Relaxed structures: amorphous Zn72Ge28 oxide

A learned potential made each cell by melting and quenching, and DFT then relaxed it at 0 K.

A cell of the glass, with its volume free (Ge12O55Zn31), relaxed in r2SCAN+rVV10:
98
Lattice="10.6934 0 0 0 10.6934 0 0 0 10.6934" pbc="T T T"
O 7.683 0.05 0.506
O 7.41 3.174 0.534
Zn 7.485 5.113 0.702
Zn 9.254 2.753 1.001
O 0.584 9.687 1.044
Ge 3.685 1.658 1.199
O 3.958 3.359 1.154
O 6.117 8.448 1.256
Zn 2.222 4.691 1.372
O 5.097 0.705 1.518
Zn 6.788 1.587 1.455
O 3.808 5.892 1.611
O 8.953 8.278 1.55
Zn 9.301 10.185 1.625
O 9.744 1.261 2.097
O 3.412 8.95 2.154
Zn 5.028 4.547 2.366
O 6.742 5.531 2.406
O 1.146 6.224 2.437
O 2.449 1.292 2.467
O 9.687 4.029 2.528
Zn 7.38 7.422 2.459
Zn 10.567 7.779 2.547
Zn 5.07 9.67 2.561
Zn 1.93 10.045 2.552
Zn 2.915 7.233 2.716
Zn 0.567 2.181 2.755
O 1.546 3.827 3.105
O 7.262 2.434 3.15
Zn 7.902 4.274 3.368
Ge 0.099 5.117 3.484
O 9.498 6.457 3.582
O 0.981 8.854 3.691
O 6.074 10.59 3.949
Zn 8.731 1.368 4.011
Zn 2.896 2.774 4.006
O 4.606 3.616 4.055
O 8.854 10.078 4.2
O 7.021 7.911 4.345
O 10.534 1.985 4.625
Zn 6.101 2.072 4.613
O 3.703 6.8 4.596
Ge 7.243 9.603 4.78
Zn 10.494 9.154 5.08
O 3.535 9.661 5.101
O 7.859 4.927 5.228
Zn 4.397 5.154 5.186
Zn 8.481 6.873 5.212
O 0.082 4.837 5.283
O 2.335 1.5 5.472
O 7.901 2.092 5.761
Ge 3.38 8.034 5.81
Ge 0.625 1.301 6.009
O 4.963 1.534 6.048
Zn 9.342 3.508 6.034
Ge 3.657 0.422 6.07
O 9.709 7.86 6.362
Zn 0.369 6.375 6.508
O 0.337 10.379 6.518
O 1.886 7.645 6.649
O 7.153 9.814 6.55
O 5.321 4.515 6.712
Ge 6.987 4.987 6.76
O 7.152 6.718 7.152
Zn 7.213 1.065 7.275
O 10.688 2.385 7.287
O 4.404 8.034 7.25
Zn 6.238 8.469 7.593
Zn 9.48 9.337 7.644
O 3.266 0.14 7.731
Zn 4.623 2.861 7.701
O 2.871 3.478 7.842
O 8.095 4.195 7.869
O 0.655 5.363 8.144
O 8.826 0.379 8.32
Zn 2.743 7.646 8.423
O 6.022 1.926 8.549
Ge 10.079 1.509 8.743
Ge 2.125 4.638 8.863
Zn 7.513 6.413 9.034
O 10.578 8.597 9.206
O 3.171 6.023 9.276
Ge 3.805 10.497 9.346
O 0.757 0.667 9.416
Zn 7.054 3.286 9.351
O 7.588 8.414 9.394
O 5.383 9.753 9.422
Zn 10.198 4.673 9.557
O 2.599 9.176 9.685
O 9.603 2.816 9.777
O 6.187 5.287 9.864
Ge 0.919 9.743 10.045
O 3.201 1.118 10.289
O 8.942 5.897 10.32
O 1.352 4.198 10.411
Zn 9.382 7.77 10.453
Zn 4.573 5.872 10.582
Ge 6.719 9.404 10.615

A cell of the glass, with its volume free (Ge12O55Zn31), relaxed in r2SCAN+rVV10:
98
Lattice="10.7429 0 0 0 10.7429 0 0 0 10.7429" pbc="T T T"
Zn 3.612 0.674 0.008
O 4.682 2.229 0.048
O 3.291 5.596 0.088
Ge 6.398 1.775 0.195
Ge 0.909 10.087 0.376
Zn 1.314 5.176 0.525
O 6.884 0.151 0.559
O 9.942 2.223 0.625
Zn 8.659 3.703 0.62
Zn 3.879 8.727 0.788
O 1.808 0.841 0.873
O 5.848 8.395 1.144
O 5.865 5.181 1.199
Zn 10.009 7.884 1.226
O 6.975 2.817 1.477
Ge 0.684 2.145 1.572
O 1.544 3.616 1.585
O 10.624 9.655 1.72
Zn 3.948 5.756 1.927
O 0.015 6.135 1.866
Zn 6.636 6.905 1.909
O 4.27 10.622 1.947
Zn 6.225 10.068 2.165
O 3.192 7.505 2.263
O 8.453 4.458 2.401
O 8.52 7.424 2.525
Ge 6.465 4.198 2.688
Ge 9.346 5.858 2.907
O 4.453 4.258 3.05
O 0.244 1.389 3.119
Ge 3.553 0.414 3.441
O 6.668 5.799 3.579
Zn 0.133 10.201 3.605
O 3.012 2.031 3.675
O 2.262 9.886 3.727
Ge 2.918 8.201 3.835
O 6.91 9.812 3.914
O 6.42 3.028 4.085
Zn 8.322 8.503 4.273
Zn 1.191 2.377 4.422
Ge 3.666 3.774 4.558
O 1.925 4.155 4.564
O 9.726 5.811 4.617
O 4.528 8.16 4.586
O 4.657 0.124 4.754
O 10.05 9.006 4.819
Zn 0.876 5.661 4.933
O 1.921 7.331 4.924
Zn 5.702 6.43 5.054
Ge 5.721 9.387 5.192
O 8.939 2.448 5.265
Ge 7.231 2.831 5.595
O 4.211 5.38 5.594
O 6.862 7.924 5.653
O 4.088 2.82 6.016
O 0.857 1.757 6.228
Zn 8.796 5.444 6.343
Zn 10.513 7.903 6.347
Zn 4.629 0.962 6.587
O 6.545 1.567 6.58
O 7.21 4.309 6.625
Zn 2.808 6.463 6.61
Ge 10.016 2.385 6.654
O 0.806 6.192 6.892
O 5.431 9.829 6.89
O 10.146 4.115 7.077
Zn 4.573 4.266 7.233
O 8.926 7.02 7.437
Zn 2.323 2.492 7.577
O 2.574 4.476 7.607
Zn 7.243 8.035 7.616
O 0.527 8.976 7.764
Zn 1.585 10.473 7.844
O 3.098 0.773 7.859
O 9.355 1.395 7.91
Zn 7.468 0.773 8.073
Ge 0.867 4.74 8.094
O 3.145 7.481 8.213
Zn 4.376 8.995 8.271
O 7.768 9.718 8.629
Zn 7.146 4.098 8.705
O 0.935 3.092 8.915
O 5.297 4.684 8.89
Zn 9.636 9.487 8.859
O 5.88 7.694 8.95
Zn 1.344 7.688 9.128
Zn 9.329 6.387 9.32
O 7.146 2.212 9.417
Zn 4.451 6.451 9.361
Zn 10.303 1.905 9.525
O 0.643 5.81 9.52
O 0.232 0.025 9.642
O 8.545 4.756 9.793
O 4.435 9.897 9.978
O 9.906 8.019 10.104
Zn 6.431 9.261 10.125
Zn 4.569 4.116 10.649
O 1.996 8.79 10.711

A cell of the glass, with its volume free (Ge12O55Zn31), relaxed in r2SCAN+rVV10:
98
Lattice="10.76 0 0 0 10.76 0 0 0 10.76" pbc="T T T"
Zn 3.715 0.025 0.023
O 7.798 3.21 0.015
O 5.288 1.165 0.155
O 2.609 1.743 0.159
O 9.848 7.524 0.835
Zn 10.324 9.438 0.799
Zn 3.39 3.436 0.945
Zn 10.698 3.518 0.945
O 1.453 10.021 1.044
O 1.724 4.509 1.077
O 7.097 5.854 1.203
O 1.965 7.388 1.218
O 10.25 1.63 1.283
O 7.491 0.773 1.476
Zn 1.372 1.175 1.544
Ge 7.69 4.193 1.463
O 3.957 9.415 1.786
O 9.367 4.485 1.943
Zn 5.684 1.765 1.995
Ge 2.259 8.917 2.114
Ge 2.137 5.845 2.154
Ge 9.002 0.915 2.282
Zn 9.905 6.309 2.35
Zn 5.71 6.561 2.423
O 3.849 5.826 2.463
O 6.486 8.371 2.541
O 9.535 9.991 2.473
O 4.088 2.847 2.649
O 6.677 3.44 2.687
Ge 5.208 9.437 3.085
O 0.841 5.95 3.295
Zn 8.271 8.812 3.325
O 5.611 0.346 3.35
O 1.382 1.514 3.428
Zn 4.662 4.402 3.69
O 8.835 1.802 3.787
O 1.884 8.967 3.798
O 9.116 7.149 3.939
Zn 2.86 2.447 4.148
O 5.743 5.858 4.328
Zn 10.637 2.175 4.451
Zn 7.309 2.791 4.481
O 4.654 8.924 4.68
Zn 7.604 6.266 4.791
Zn 1.68 10.668 4.887
Zn 0.03 6.979 4.961
O 7.792 9.738 5.005
Zn 4.979 0.684 5.094
O 3.348 4.027 5.216
O 10.598 0.344 5.294
O 8.017 4.381 5.313
O 0.158 3.824 5.42
O 3.189 1.046 5.511
Zn 2.88 8.248 5.58
Ge 9.078 10.563 5.846
O 5.962 2.274 5.853
O 1.643 6.827 5.863
Zn 1.864 4.957 6.091
Zn 6.133 8.955 6.1
Ge 9.501 4.482 6.183
Zn 5.134 6.262 6.194
O 6.868 7.232 6.36
O 8.373 1.279 6.529
O 9.651 6.183 6.615
Zn 4.274 3.184 6.713
O 2.022 9.73 6.706
O 5.624 10.662 6.93
O 4.172 7.819 7.102
Ge 6.769 1.241 7.243
O 9.511 9.408 7.19
Zn 3.424 0.155 7.422
O 4.749 4.939 7.568
Zn 8.127 6.806 7.724
O 9.347 3.782 7.837
O 1.529 4.362 7.957
Zn 0.758 9.183 7.989
O 3.518 2.018 8.132
O 6.491 2.436 8.492
Ge 3.498 8.059 8.722
Ge 0.009 4.417 8.801
Ge 8.787 9.613 8.83
O 7.658 0.177 8.857
Zn 7.742 3.849 8.96
O 1.753 7.755 8.954
O 6.981 5.629 9.09
O 3.692 9.768 9.143
Zn 1.992 2.544 9.172
Ge 5.18 5.454 9.205
O 8.036 8.086 9.195
Zn 4.804 2.39 9.536
O 10.341 9.762 9.63
O 10.109 5.776 9.663
O 4.442 6.958 9.757
O 0.255 3.038 9.851
O 4.675 4.18 10.319
Zn 7.232 1.249 10.416
Zn 0.624 7.103 10.366
Zn 8.271 6.76 10.619

A cell of the glass, with its volume free (Ge12O55Zn31), relaxed in r2SCAN+rVV10:
98
Lattice="10.6105 0 0 0 10.6105 0 0 0 10.6105" pbc="T T T"
Ge 1.478 3.666 0.225
O 7.587 1.111 0.323
O 3.135 3.149 0.395
Zn 8.522 5.276 0.358
Zn 9.101 8.635 0.436
O 10.584 9.865 0.363
O 4.854 0.549 0.824
O 5.636 8.13 0.773
Zn 8.832 2.354 1.23
O 4.239 5.914 1.323
Zn 3.22 10.428 1.545
O 2.862 8.536 1.688
O 9.391 4.163 1.808
O 1.38 4.473 1.831
O 7.232 5.662 1.869
Ge 4.244 7.595 1.879
Zn 0.34 0.073 2.067
Zn 5.725 1.697 2.084
Zn 3.49 4.265 2.156
Zn 6.963 7.507 2.222
O 8.555 8.469 2.248
O 7.2 2.871 2.515
O 9.403 1.048 2.573
O 2.016 0.735 2.671
Ge 10.542 4.831 3.003
O 0.026 6.569 2.957
O 4.266 2.667 3.069
Ge 7.558 4.457 3.14
O 6.609 0.345 3.318
O 5.329 7.767 3.338
O 0.43 9.139 3.293
Ge 9.744 8.024 3.496
Ge 8.278 0.608 3.834
O 3.239 5.507 3.872
Zn 2.724 1.886 4.045
O 8.985 4.681 4.224
Zn 5.518 9.656 4.177
O 0.859 4.062 4.434
O 6.261 4.743 4.39
Zn 4.992 6.175 4.49
Zn 1.534 10.085 4.497
O 8.803 9.735 4.634
O 3.656 9.794 4.641
Zn 5.247 3.075 4.681
O 8.734 7.332 4.831
O 8.648 1.865 5.031
Ge 2.402 4.711 5.172
Zn 10.458 2.452 5.316
O 1.369 1.202 5.379
O 3.345 3.272 5.556
O 1.618 8.516 5.848
Ge 7.988 8.632 5.919
O 6.451 9.523 5.912
Zn 8.529 5.649 6.009
O 4.299 7.195 5.98
Ge 3.355 8.667 5.979
O 5.663 1.915 6.225
Zn 7.536 2.361 6.456
O 2.072 5.462 6.729
O 7.284 7.162 6.887
Zn 5.355 0.128 7.032
O 7.687 4.198 7.051
Zn 0.331 7.883 7.054
O 0.102 2.951 7.237
O 9.235 8.918 7.16
Zn 1.594 1.503 7.314
Zn 4.395 3.008 7.34
O 3.797 9.601 7.401
O 9.918 6.274 7.47
Zn 5.496 6.838 7.468
Zn 0.427 4.762 7.577
O 5.102 4.835 7.759
O 8.194 1.456 8.163
O 3.085 2.073 8.304
O 0.292 0.325 8.386
Zn 3.24 5.404 8.357
Zn 8.958 10.292 8.458
Ge 6.853 4.386 8.601
Zn 8.375 7.309 8.621
O 5.755 0.302 8.93
Zn 9.731 2.652 8.877
O 1.28 8.274 8.931
O 4.162 7.038 8.984
Zn 3.432 8.761 9.116
O 5.872 2.971 9.215
Ge 6.907 1.558 9.412
O 6.919 5.976 9.421
O 1.542 4.975 9.499
O 7.887 9.094 9.616
Ge 1.032 9.947 9.609
O 8.297 3.79 9.675
Zn 0.637 6.653 9.805
Zn 3.804 1.533 9.993
O 2.687 10.315 10.073
O 9.477 6.834 10.33
Zn 5.348 6.336 10.403
O 0.19 2.533 10.516
Zn 6.236 9.833 10.588

A cell of the glass, with its volume free (Ge12O55Zn31), relaxed in r2SCAN+rVV10:
98
Lattice="10.6747 0 0 0 10.6747 0 0 0 10.6747" pbc="T T T"
O 6.317 3.606 0.022
Zn 4.916 1.623 0.226
O 3.985 5.577 0.162
O 8.913 4.988 0.286
Zn 10.218 9.566 0.277
O 9.386 0.579 0.434
O 2.941 0.523 0.786
Zn 7.649 0.909 0.995
Ge 10.218 5.938 1.047
Zn 7.493 7.613 1.019
Ge 2.259 2.162 1.093
Ge 7.451 4.425 1.079
Ge 2.6 9.475 1.088
O 3.763 2.958 1.405
O 0.965 9.274 1.659
O 6.696 5.878 1.819
O 5.942 1.071 1.887
Zn 4.343 4.868 1.938
O 9.42 7.304 1.902
O 8.044 3.016 2.023
O 0.95 1.793 2.193
O 3.816 8.95 2.246
O 6.932 9.008 2.309
O 0.298 5.123 2.395
Zn 5.263 10.105 2.482
O 3.393 6.042 3.334
Zn 5.582 2.143 3.505
O 5.365 4.05 3.472
O 9.382 10.135 3.535
Zn 0.622 9.76 3.56
Zn 9.65 6.392 3.652
Ge 8.016 9.066 3.671
Ge 8.359 3.201 3.784
Zn 1.609 5.409 3.829
Ge 0.888 2.206 3.88
Zn 6.71 5.812 3.862
Zn 3.493 7.877 3.879
O 8.408 4.906 3.989
O 9.866 2.434 4.291
O 4.607 0.455 4.412
O 1.909 3.507 4.378
O 7.296 2.054 4.541
O 8.129 7.517 4.494
O 1.168 0.686 4.661
O 2.022 8.85 4.65
Zn 4.334 4.972 4.796
O 7.267 10.024 5.019
Zn 8.857 0.715 5.102
O 0.258 6.26 5.08
O 4.902 8.526 5.237
Ge 5.569 10.131 5.524
Zn 2.738 10.601 5.47
O 5.941 5.797 5.663
Zn 0.865 7.941 5.902
O 2.906 5.357 5.995
O 10.141 9.223 6.239
Zn 2.061 3.567 6.399
Zn 8.596 8.157 6.375
O 8.537 3.915 6.503
Zn 9.923 5.357 6.467
O 3.008 1.925 6.695
Zn 5.499 7.362 6.705
O 9.33 1.145 6.903
Zn 6.864 4.679 6.979
O 5.562 0.091 7.146
O 0.344 3.805 7.196
Zn 4.875 1.88 7.449
Ge 9.574 2.805 7.424
O 2.564 10.153 7.42
Ge 2.875 6.074 7.591
O 7.015 8.43 7.57
O 8.998 6.676 7.678
O 1.411 7.08 7.673
Zn 10.441 10.389 7.746
O 5.878 3.337 7.983
O 4.079 7.271 8.046
Ge 2.463 1.084 8.214
O 3.035 4.62 8.549
O 6.532 5.793 8.638
Zn 2.104 8.752 8.646
O 0.79 1.202 8.67
Ge 7.492 7.238 8.881
Zn 6.263 9.891 8.86
Zn 10.408 7.218 8.985
O 9.042 2.82 9.1
O 3.831 1.559 9.196
Zn 7.168 2.484 9.199
O 0.228 9.131 9.203
Zn 5.043 4.589 9.393
O 6.529 0.785 9.916
O 6.204 8.169 10.039
Zn 4.485 7.317 10.149
O 8.7 7.714 10.089
Zn 10.39 1.996 10.257
Zn 2.14 4.875 10.293
O 3.051 8.642 10.303
O 0.679 6.198 10.408
O 1.342 3.084 10.596

A cell of the glass, with its volume free (Ge12O55Zn31), relaxed in r2SCAN+rVV10:
98
Lattice="10.7279 0 0 0 10.7279 0 0 0 10.7279" pbc="T T T"
Zn 7.698 4.083 0.024
O 1.367 4.195 0.226
O 5.924 3.458 0.376
Ge 8.749 1.206 0.599
O 5.971 8.636 0.551
Zn 9.632 8.847 0.594
O 4.154 5.739 1.049
O 1.384 6.752 1.002
Ge 1.749 8.452 1.213
O 9.814 2.492 1.292
Zn 7.523 6.717 1.38
O 1.565 0.996 1.535
Ge 3.171 1.749 1.523
Zn 4.663 7.464 1.61
O 8.211 4.891 1.78
Zn 2.4 5.122 1.772
O 3.327 8.824 1.826
O 7.653 0.719 1.866
Zn 5.071 4.235 1.853
Zn 6.768 9.761 1.863
O 8.352 8.407 1.982
O 0.41 9.209 2.076
O 3.271 3.33 2.29
O 4.316 0.901 2.578
O 6.183 6.884 2.841
Zn 0.701 0.292 3.107
O 10.639 4.777 3.168
Ge 8.929 4.396 3.266
Zn 9.606 8.803 3.424
O 5.737 9.513 3.539
Zn 3.733 9.894 3.503
O 5.567 4.178 3.696
O 2.37 5.825 3.671
Zn 8.108 1.047 3.758
Zn 4.89 2.292 3.861
O 9.729 10.675 4.029
O 8.766 2.893 4.089
Ge 0.743 5.887 4.235
Ge 6.351 8.029 4.186
O 10.492 7.35 4.359
O 2.186 0.201 4.471
O 8.114 5.526 4.507
O 3.047 8.429 4.607
O 6.548 1.608 4.793
Ge 6.35 5.222 4.828
Zn 3.553 6.7 5.066
O 7.784 8.443 5.146
O 5.583 6.796 5.303
O 3.779 2.379 5.611
Zn 9.073 7.011 5.659
Zn 1.641 8.866 5.717
Ge 2.338 1.328 5.824
Zn 7.742 2.871 5.797
O 0.547 5.391 5.947
Zn 9.993 0.027 6.019
O 0.613 1.59 6.076
Zn 5.506 1.172 6.328
O 6.402 4.306 6.32
O 5.224 9.979 6.41
O 3.368 5.438 6.517
O 0.013 9.057 6.624
Zn 7.151 9.492 6.81
O 8.316 0.27 6.918
Zn 4.622 3.855 7.061
Ge 1.787 5.285 7.221
O 8.958 3.025 7.316
O 2.838 0.621 7.383
O 2.826 8.576 7.378
O 9.011 6.558 7.496
Ge 3.879 9.937 7.551
Zn 0.072 2.468 7.663
O 1.551 3.719 7.928
Zn 9.107 4.761 7.909
O 5.919 2.003 7.973
Zn 10.523 7.946 8.111
Zn 7.816 1.55 8.23
O 1.272 6.461 8.488
O 6.94 8.604 8.555
O 4.23 4.114 8.914
Zn 8.017 7.096 9.125
Zn 2.605 7.806 9.139
O 4.567 10.067 9.178
O 4.437 7.272 9.415
O 0.455 1.942 9.543
Zn 2.59 3.335 9.573
Ge 5.519 8.64 9.597
Zn 5.194 2.391 9.699
O 9.663 4.503 9.875
O 9.797 7.595 9.889
O 8.041 2.122 10.03
Zn 5.079 5.449 10.021
Zn 0.274 6.044 10.303
O 7.032 5.978 10.304
O 1.642 9.147 10.28
Zn 1.013 0.276 10.462
O 3.444 1.799 10.503
Ge 10.666 3.225 10.653
O 9.718 10.638 10.686
